Relaxed structures: GaAs0.3125Sb0.6875/AlSb on GaAs0.3125Sb0.6875(001)

Each layer is strained to the substrate's lattice, and an alloy is one quasirandom cell.

Bulk AlSb, strained in its (001) plane (AlSb), relaxed in r2SCAN+rVV10:
{"group": "I-4m2", "cell": {"a": 4.219, "c": 6.358}, "sites": [["Al", "2a", 0, 0, 0], ["Sb", "2d", 0, 0.5, 0.75]]}

A superlattice of the two layers (24 Al, 9 As, 24 Ga and 39 Sb atoms), relaxed in r2SCAN:
96
Lattice="8.4372 0 0 0 8.4372 0 0 0 36.9654" pbc="T T T"
Ga 0.002 4.25 0.681
Ga 4.217 4.214 0.734
Ga 0.088 8.405 0.809
Ga 4.126 8.436 0.854
Sb 2.086 4.23 2.253
Sb 6.353 4.239 2.261
As 2.084 8.411 2.289
Sb 6.347 8.421 2.319
Ga 2.017 2.021 3.697
Ga 6.441 2.135 3.811
Ga 2.1 6.398 3.778
Ga 6.333 6.307 3.885
As 0.045 2.112 5.208
Sb 4.194 2.112 5.194
As 0.032 6.326 5.209
As 4.184 6.319 5.205
Ga 0.095 4.228 6.617
Ga 4.215 8.34 6.616
Ga 0.014 8.434 6.552
Ga 4.114 4.306 6.679
As 2.094 4.238 8.117
Sb 6.334 4.233 8.144
Sb 2.1 8.426 8.136
Sb 6.344 8.421 8.128
Ga 2.109 2.217 9.576
Ga 2.098 6.227 9.593
Ga 6.324 2.092 9.691
Ga 6.338 6.344 9.712
Sb 0.037 2.111 11.209
Sb 4.177 2.112 11.213
Sb 0.04 6.325 11.204
Sb 4.178 6.324 11.216
Ga 8.434 4.235 12.744
Ga 4.086 0 12.814
Ga 4.219 4.215 12.773
Ga 0.121 8.418 12.786
Sb 6.34 8.426 14.247
Sb 2.09 4.225 14.3
Sb 6.345 4.232 14.311
As 2.085 8.419 14.304
Ga 2.023 2.012 15.736
Ga 6.428 2.089 15.807
Ga 2.1 6.41 15.803
Ga 6.332 6.352 15.869
As 0.024 2.084 17.226
Sb 4.206 2.087 17.232
As 0.014 6.353 17.225
As 4.202 6.357 17.217
Al 0.023 4.225 18.563
Al 0.003 8.432 18.608
Al 4.197 4.337 18.651
Al 4.218 8.326 18.704
Sb 2.085 4.241 20.228
Sb 6.352 4.239 20.184
Sb 2.084 8.418 20.245
Sb 6.355 8.417 20.24
Al 2.11 2.114 21.803
Al 6.328 2.123 21.787
Al 2.081 6.325 21.846
Al 6.357 6.314 21.828
Sb 4.223 2.114 23.394
Sb 8.434 2.115 23.397
Sb 4.224 6.324 23.399
Sb 8.433 6.324 23.454
Al 4.221 0.002 24.992
Al 8.435 0.015 25.011
Al 0 4.205 25.017
Al 4.22 4.218 24.998
Sb 2.114 0.004 26.6
Sb 6.323 0.005 26.599
Sb 2.114 4.215 26.599
Sb 6.323 4.216 26.599
Al 2.112 2.113 28.198
Al 6.327 2.111 28.194
Al 2.11 6.325 28.193
Al 6.328 6.328 28.189
Sb 4.222 2.117 29.787
Sb 8.434 2.116 29.79
Sb 4.222 6.322 29.788
Sb 8.434 6.322 29.788
Al 0.001 0 31.373
Al 4.219 0.004 31.365
Al 4.232 4.216 31.392
Al 8.424 4.219 31.399
Sb 2.115 0.006 32.957
Sb 6.323 0.005 32.958
Sb 2.114 4.213 32.972
Sb 6.324 4.214 33.022
Al 2.128 6.334 34.544
Al 2.11 2.103 34.565
Al 6.327 2.076 34.6
Al 6.312 6.361 34.58
Sb 0.018 6.363 36.116
Sb 0.016 2.076 36.176
Sb 4.201 2.075 36.182
Sb 4.203 6.357 36.182
